Relaxed surfaces of Hf3PdSb7 (Pnma)

Miller indices refer to the conventional cell with roughly a = 17.6 Å, b = 4.0 Å, c = 14.6 Å. A slab's termination, or an adsorbate's site, needn't be the most stable one. Unless it was free, the lattice is the bulk crystal's, which may come from another functional.

A (001) slab (12 Hf, 4 Pd and 28 Sb atoms), relaxed in RPBE:
44
Lattice="4.0196 0 0 0 17.7684 0 0 0 28.1952" pbc="T T F"
Sb 1.005 0.298 7.298
Sb 3.015 7.49 7.698
Sb 3.015 13.069 7.706
Pd 3.015 10.368 7.793
Hf 1.005 15.269 8.164
Sb 1.005 3.909 8.255
Hf 3.015 1.76 9.123
Sb 1.005 9.433 9.217
Sb 3.015 16.604 9.75
Hf 1.005 6.551 9.884
Sb 1.005 13.227 10.202
Sb 3.015 4.383 10.555
Hf 3.015 11.131 10.831
Sb 1.005 1.206 11.336
Sb 3.015 8.174 11.393
Hf 1.005 15.8 11.827
Sb 3.015 13.654 12.604
Sb 1.005 4.953 12.937
Sb 1.005 10.501 12.968
Hf 3.015 2.656 13.19
Pd 1.005 7.657 13.174
Sb 3.015 17.385 13.364
Sb 3.015 8.501 14.832
Hf 3.015 11.54 15.005
Pd 1.005 16.541 15.021
Sb 1.005 1.617 15.227
Sb 1.005 13.837 15.259
Sb 3.015 4.77 15.591
Hf 1.005 6.916 16.369
Sb 3.015 17.058 16.802
Sb 1.005 10.09 16.859
Hf 3.015 2.247 17.364
Sb 3.015 13.268 17.64
Sb 1.005 4.342 17.993
Hf 1.005 15.435 18.311
Sb 3.015 7.72 18.445
Sb 1.005 0.549 18.978
Hf 3.015 10.644 19.072
Sb 1.005 12.793 19.94
Hf 1.005 6.385 20.031
Pd 3.015 1.483 20.402
Sb 3.015 4.185 20.489
Sb 3.015 16.374 20.497
Sb 1.005 9.183 20.897

A (001) slab with H added as an adsorbate (1 H, 24 Hf, 8 Pd and 56 Sb atoms), relaxed in RPBE with the first 62 atoms held:
89
Lattice="8.0391 0 0 0 17.7684 0 0 0 28.1952" pbc="T T F"
Sb 1.005 0.298 6.048
Sb 5.024 0.298 6.048
Sb 3.015 7.49 6.448
Sb 7.034 7.49 6.448
Pd 3.015 10.368 6.543
Pd 7.034 10.368 6.543
Sb 3.015 13.069 6.456
Sb 7.034 13.069 6.456
Hf 1.005 15.269 6.914
Hf 5.024 15.269 6.914
Sb 1.005 3.909 7.005
Sb 5.024 3.909 7.005
Hf 3.015 1.76 7.873
Hf 7.034 1.76 7.873
Sb 1.005 9.433 7.967
Sb 5.024 9.433 7.967
Sb 3.015 16.604 8.5
Sb 7.034 16.604 8.5
Hf 1.005 6.551 8.634
Hf 5.024 6.551 8.634
Sb 1.005 13.227 8.952
Sb 5.024 13.227 8.952
Sb 3.015 4.383 9.305
Sb 7.034 4.383 9.305
Hf 3.015 11.131 9.581
Hf 7.034 11.131 9.581
Sb 1.005 1.206 10.086
Sb 5.024 1.206 10.086
Sb 3.015 8.174 10.143
Sb 7.034 8.174 10.143
Hf 1.005 15.8 10.577
Hf 5.024 15.8 10.577
Sb 3.015 13.654 11.354
Sb 7.034 13.654 11.354
Sb 1.005 4.953 11.687
Sb 5.024 4.953 11.687
Sb 1.005 10.501 11.718
Sb 5.024 10.501 11.718
Hf 3.015 2.656 11.94
Hf 7.034 2.656 11.94
Pd 1.005 7.657 11.924
Pd 5.024 7.657 11.924
Sb 3.015 17.385 12.114
Sb 7.034 17.385 12.114
Sb 3.015 8.501 13.582
Sb 7.034 8.501 13.582
Hf 3.015 11.54 13.755
Hf 7.034 11.54 13.755
Pd 1.005 16.541 13.771
Pd 5.024 16.541 13.771
Sb 1.005 1.617 13.977
Sb 5.024 1.617 13.977
Sb 1.005 13.837 14.009
Sb 5.024 13.837 14.009
Sb 3.015 4.77 14.341
Sb 7.034 4.77 14.341
Hf 1.005 6.916 15.119
Hf 5.024 6.916 15.119
Sb 1.005 10.09 15.609
Sb 5.024 10.09 15.609
Sb 3.015 17.058 15.552
Sb 7.034 17.058 15.552
Hf 3.016 2.251 16.124
Hf 7.035 2.261 16.123
Sb 3.014 13.263 16.381
Sb 7.034 13.274 16.387
Sb 0.977 4.368 16.768
Sb 5.055 4.369 16.769
Hf 1.003 15.425 17.049
Hf 5.026 15.426 17.049
Sb 3.016 7.723 17.101
Sb 7.039 7.672 17.401
Sb 0.981 0.54 17.726
Sb 5.049 0.54 17.725
Hf 3.014 10.637 17.805
Hf 7.031 10.665 17.799
Sb 1.015 12.794 18.687
Sb 5.014 12.795 18.686
Hf 1.288 6.344 18.926
Hf 4.744 6.347 18.928
Sb 3.017 3.919 19.053
Pd 3.015 1.273 19.207
Pd 7.035 1.515 19.161
Sb 3.014 16.259 19.236
Sb 7.034 16.374 19.248
Sb 7.035 4.234 19.264
Sb 0.949 9.204 19.57
Sb 5.053 9.214 19.574
H 3.015 6.734 19.929

A (001) slab with H added as an adsorbate (1 H, 24 Hf, 8 Pd and 56 Sb atoms), relaxed in RPBE with the first 62 atoms held:
89
Lattice="8.0391 0 0 0 17.7684 0 0 0 28.1952" pbc="T T F"
Sb 1.005 0.298 6.048
Sb 5.024 0.298 6.048
Sb 3.015 7.49 6.448
Sb 7.034 7.49 6.448
Pd 3.015 10.368 6.543
Pd 7.034 10.368 6.543
Sb 3.015 13.069 6.456
Sb 7.034 13.069 6.456
Hf 1.005 15.269 6.914
Hf 5.024 15.269 6.914
Sb 1.005 3.909 7.005
Sb 5.024 3.909 7.005
Hf 3.015 1.76 7.873
Hf 7.034 1.76 7.873
Sb 1.005 9.433 7.967
Sb 5.024 9.433 7.967
Sb 3.015 16.604 8.5
Sb 7.034 16.604 8.5
Hf 1.005 6.551 8.634
Hf 5.024 6.551 8.634
Sb 1.005 13.227 8.952
Sb 5.024 13.227 8.952
Sb 3.015 4.383 9.305
Sb 7.034 4.383 9.305
Hf 3.015 11.131 9.581
Hf 7.034 11.131 9.581
Sb 1.005 1.206 10.086
Sb 5.024 1.206 10.086
Sb 3.015 8.174 10.143
Sb 7.034 8.174 10.143
Hf 1.005 15.8 10.577
Hf 5.024 15.8 10.577
Sb 3.015 13.654 11.354
Sb 7.034 13.654 11.354
Sb 1.005 4.953 11.687
Sb 5.024 4.953 11.687
Sb 1.005 10.501 11.718
Sb 5.024 10.501 11.718
Hf 3.015 2.656 11.94
Hf 7.034 2.656 11.94
Pd 1.005 7.657 11.924
Pd 5.024 7.657 11.924
Sb 3.015 17.385 12.114
Sb 7.034 17.385 12.114
Sb 3.015 8.501 13.582
Sb 7.034 8.501 13.582
Hf 3.015 11.54 13.755
Hf 7.034 11.54 13.755
Pd 1.005 16.541 13.771
Pd 5.024 16.541 13.771
Sb 1.005 1.617 13.977
Sb 5.024 1.617 13.977
Sb 1.005 13.837 14.009
Sb 5.024 13.837 14.009
Sb 3.015 4.77 14.341
Sb 7.034 4.77 14.341
Hf 1.005 6.916 15.119
Hf 5.024 6.916 15.119
Sb 1.005 10.09 15.609
Sb 5.024 10.09 15.609
Sb 3.015 17.058 15.552
Sb 7.034 17.058 15.552
Hf 3.015 2.244 16.112
Hf 7.034 2.243 16.112
Sb 3.015 13.269 16.39
Sb 7.034 13.281 16.386
Sb 1.003 4.332 16.738
Sb 5.027 4.332 16.738
Hf 1.008 15.438 17.064
Hf 5.022 15.438 17.064
Sb 3.015 7.711 17.193
Sb 7.034 7.708 17.211
Sb 1.006 0.554 17.736
Sb 5.023 0.554 17.736
Hf 3.015 10.631 17.824
Hf 7.034 10.67 17.808
Sb 1.012 12.795 18.696
Sb 5.017 12.795 18.696
Hf 1.016 6.363 18.773
Hf 5.013 6.363 18.773
Pd 3.015 1.485 19.158
Pd 7.034 1.482 19.155
Sb 7.034 4.182 19.238
Sb 7.034 16.371 19.249
Sb 3.015 4.186 19.267
Sb 3.015 16.375 19.251
Sb 0.861 9.181 19.653
Sb 5.168 9.181 19.653
H 3.015 9.764 19.659

A (001) slab with N added as an adsorbate (24 Hf, 1 N, 8 Pd and 56 Sb atoms), relaxed in RPBE with the first 62 atoms held:
89
Lattice="8.0391 0 0 0 17.7684 0 0 0 28.1952" pbc="T T F"
Sb 1.005 0.298 6.048
Sb 5.024 0.298 6.048
Sb 3.015 7.49 6.448
Sb 7.034 7.49 6.448
Pd 3.015 10.368 6.543
Pd 7.034 10.368 6.543
Sb 3.015 13.069 6.456
Sb 7.034 13.069 6.456
Hf 1.005 15.269 6.914
Hf 5.024 15.269 6.914
Sb 1.005 3.909 7.005
Sb 5.024 3.909 7.005
Hf 3.015 1.76 7.873
Hf 7.034 1.76 7.873
Sb 1.005 9.433 7.967
Sb 5.024 9.433 7.967
Sb 3.015 16.604 8.5
Sb 7.034 16.604 8.5
Hf 1.005 6.551 8.634
Hf 5.024 6.551 8.634
Sb 1.005 13.227 8.952
Sb 5.024 13.227 8.952
Sb 3.015 4.383 9.305
Sb 7.034 4.383 9.305
Hf 3.015 11.131 9.581
Hf 7.034 11.131 9.581
Sb 1.005 1.206 10.086
Sb 5.024 1.206 10.086
Sb 3.015 8.174 10.143
Sb 7.034 8.174 10.143
Hf 1.005 15.8 10.577
Hf 5.024 15.8 10.577
Sb 3.015 13.654 11.354
Sb 7.034 13.654 11.354
Sb 1.005 4.953 11.687
Sb 5.024 4.953 11.687
Sb 1.005 10.501 11.718
Sb 5.024 10.501 11.718
Hf 3.015 2.656 11.94
Hf 7.034 2.656 11.94
Pd 1.005 7.657 11.924
Pd 5.024 7.657 11.924
Sb 3.015 17.385 12.114
Sb 7.034 17.385 12.114
Sb 3.015 8.501 13.582
Sb 7.034 8.501 13.582
Hf 3.015 11.54 13.755
Hf 7.034 11.54 13.755
Pd 1.005 16.541 13.771
Pd 5.024 16.541 13.771
Sb 1.005 1.617 13.977
Sb 5.024 1.617 13.977
Sb 1.005 13.837 14.009
Sb 5.024 13.837 14.009
Sb 3.015 4.77 14.341
Sb 7.034 4.77 14.341
Hf 1.005 6.916 15.119
Hf 5.024 6.916 15.119
Sb 1.005 10.09 15.609
Sb 5.024 10.09 15.609
Sb 3.015 17.058 15.552
Sb 7.034 17.058 15.552
Hf 3.023 2.239 16.093
Hf 7.049 2.269 16.09
Sb 3.015 13.272 16.378
Sb 7.03 13.281 16.393
Sb 1.067 4.31 16.807
Sb 4.99 4.317 16.763
Sb 3.006 7.746 17.14
Hf 1.01 15.443 17.071
Hf 5.013 15.448 17.071
Sb 7.029 7.694 17.329
Sb 5.023 0.598 17.709
Sb 1.066 0.584 17.809
Hf 3.01 10.651 17.802
Hf 7.031 10.659 17.804
Sb 1.016 12.796 18.692
Sb 5.012 12.803 18.689
Hf 4.72 6.235 18.932
Hf 1.341 6.215 18.957
Pd 7.023 1.405 19.209
Pd 3.107 1.575 19.22
Sb 6.934 4.097 19.201
Sb 2.992 16.335 19.222
Sb 7.036 16.356 19.248
Sb 0.987 9.135 19.543
Sb 5.05 9.149 19.547
N 3.012 5.496 19.775
Sb 4.02 3.716 20.56

A (001) slab with N added as an adsorbate (24 Hf, 1 N, 8 Pd and 56 Sb atoms), relaxed in RPBE with the first 62 atoms held:
89
Lattice="8.0391 0 0 0 17.7684 0 0 0 28.1952" pbc="T T F"
Sb 1.005 0.298 6.048
Sb 5.024 0.298 6.048
Sb 3.015 7.49 6.448
Sb 7.034 7.49 6.448
Pd 3.015 10.368 6.543
Pd 7.034 10.368 6.543
Sb 3.015 13.069 6.456
Sb 7.034 13.069 6.456
Hf 1.005 15.269 6.914
Hf 5.024 15.269 6.914
Sb 1.005 3.909 7.005
Sb 5.024 3.909 7.005
Hf 3.015 1.76 7.873
Hf 7.034 1.76 7.873
Sb 1.005 9.433 7.967
Sb 5.024 9.433 7.967
Sb 3.015 16.604 8.5
Sb 7.034 16.604 8.5
Hf 1.005 6.551 8.634
Hf 5.024 6.551 8.634
Sb 1.005 13.227 8.952
Sb 5.024 13.227 8.952
Sb 3.015 4.383 9.305
Sb 7.034 4.383 9.305
Hf 3.015 11.131 9.581
Hf 7.034 11.131 9.581
Sb 1.005 1.206 10.086
Sb 5.024 1.206 10.086
Sb 3.015 8.174 10.143
Sb 7.034 8.174 10.143
Hf 1.005 15.8 10.577
Hf 5.024 15.8 10.577
Sb 3.015 13.654 11.354
Sb 7.034 13.654 11.354
Sb 1.005 4.953 11.687
Sb 5.024 4.953 11.687
Sb 1.005 10.501 11.718
Sb 5.024 10.501 11.718
Hf 3.015 2.656 11.94
Hf 7.034 2.656 11.94
Pd 1.005 7.657 11.924
Pd 5.024 7.657 11.924
Sb 3.015 17.385 12.114
Sb 7.034 17.385 12.114
Sb 3.015 8.501 13.582
Sb 7.034 8.501 13.582
Hf 3.015 11.54 13.755
Hf 7.034 11.54 13.755
Pd 1.005 16.541 13.771
Pd 5.024 16.541 13.771
Sb 1.005 1.617 13.977
Sb 5.024 1.617 13.977
Sb 1.005 13.837 14.009
Sb 5.024 13.837 14.009
Sb 3.015 4.77 14.341
Sb 7.034 4.77 14.341
Hf 1.005 6.916 15.119
Hf 5.024 6.916 15.119
Sb 1.005 10.09 15.609
Sb 5.024 10.09 15.609
Sb 3.015 17.058 15.552
Sb 7.034 17.058 15.552
Hf 3.015 2.258 16.108
Hf 7.034 2.28 16.135
Sb 3.015 13.257 16.374
Sb 7.034 13.296 16.375
Sb 0.957 4.414 16.821
Sb 5.072 4.414 16.821
Hf 1.006 15.424 17.05
Hf 5.023 15.424 17.05
Sb 3.015 7.673 17.157
Sb 7.034 7.751 17.433
Sb 0.981 0.553 17.733
Sb 5.049 0.553 17.733
Hf 7.034 10.706 17.749
Hf 3.015 10.631 17.79
Sb 1.028 12.791 18.688
Sb 5.001 12.791 18.688
Sb 3.015 3.738 18.938
Pd 7.034 1.495 19.194
Hf 1.412 6.379 19.231
Hf 4.617 6.379 19.231
Sb 3.015 16.149 19.214
Sb 7.034 16.355 19.232
Pd 3.015 1.122 19.275
Sb 7.034 4.202 19.305
Sb 0.91 9.284 19.553
Sb 5.119 9.284 19.553
N 3.015 6.448 20.338

A (001) slab (24 Hf, 8 Pd and 56 Sb atoms), relaxed in RPBE with the first 62 atoms held:
88
Lattice="8.0391 0 0 0 17.7684 0 0 0 28.1952" pbc="T T F"
Sb 1.005 0.298 6.048
Sb 5.024 0.298 6.048
Sb 3.015 7.49 6.448
Sb 7.034 7.49 6.448
Pd 3.015 10.368 6.543
Pd 7.034 10.368 6.543
Sb 3.015 13.069 6.456
Sb 7.034 13.069 6.456
Hf 1.005 15.269 6.914
Hf 5.024 15.269 6.914
Sb 1.005 3.909 7.005
Sb 5.024 3.909 7.005
Hf 3.015 1.76 7.873
Hf 7.034 1.76 7.873
Sb 1.005 9.433 7.967
Sb 5.024 9.433 7.967
Sb 3.015 16.604 8.5
Sb 7.034 16.604 8.5
Hf 1.005 6.551 8.634
Hf 5.024 6.551 8.634
Sb 1.005 13.227 8.952
Sb 5.024 13.227 8.952
Sb 3.015 4.383 9.305
Sb 7.034 4.383 9.305
Hf 3.015 11.131 9.581
Hf 7.034 11.131 9.581
Sb 1.005 1.206 10.086
Sb 5.024 1.206 10.086
Sb 3.015 8.174 10.143
Sb 7.034 8.174 10.143
Hf 1.005 15.8 10.577
Hf 5.024 15.8 10.577
Sb 3.015 13.654 11.354
Sb 7.034 13.654 11.354
Sb 1.005 4.953 11.687
Sb 5.024 4.953 11.687
Sb 1.005 10.501 11.718
Sb 5.024 10.501 11.718
Hf 3.015 2.656 11.94
Hf 7.034 2.656 11.94
Pd 1.005 7.657 11.924
Pd 5.024 7.657 11.924
Sb 3.015 17.385 12.114
Sb 7.034 17.385 12.114
Sb 3.015 8.501 13.582
Sb 7.034 8.501 13.582
Hf 3.015 11.54 13.755
Hf 7.034 11.54 13.755
Pd 1.005 16.541 13.771
Pd 5.024 16.541 13.771
Sb 1.005 1.617 13.977
Sb 5.024 1.617 13.977
Sb 1.005 13.837 14.009
Sb 5.024 13.837 14.009
Sb 3.015 4.77 14.341
Sb 7.034 4.77 14.341
Hf 1.005 6.916 15.119
Hf 5.024 6.916 15.119
Sb 1.005 10.09 15.609
Sb 5.024 10.09 15.609
Sb 3.015 17.058 15.552
Sb 7.034 17.058 15.552
Hf 3.016 2.246 16.114
Hf 7.033 2.247 16.115
Sb 3.014 13.267 16.391
Sb 7.034 13.266 16.391
Sb 1.006 4.342 16.747
Sb 5.024 4.342 16.747
Hf 1.005 15.434 17.062
Hf 5.024 15.433 17.062
Sb 3.016 7.713 17.199
Sb 7.037 7.712 17.199
Sb 1.006 0.553 17.734
Sb 5.023 0.551 17.736
Hf 3.014 10.644 17.819
Hf 7.033 10.643 17.821
Sb 1.003 12.792 18.693
Sb 5.023 12.793 18.69
Hf 1.008 6.378 18.789
Hf 5.026 6.38 18.789
Pd 3.015 1.485 19.157
Pd 7.034 1.478 19.157
Sb 7.036 4.178 19.242
Sb 3.012 16.369 19.245
Sb 7.035 16.365 19.243
Sb 3.016 4.183 19.254
Sb 1.001 9.178 19.638
Sb 5.018 9.18 19.639
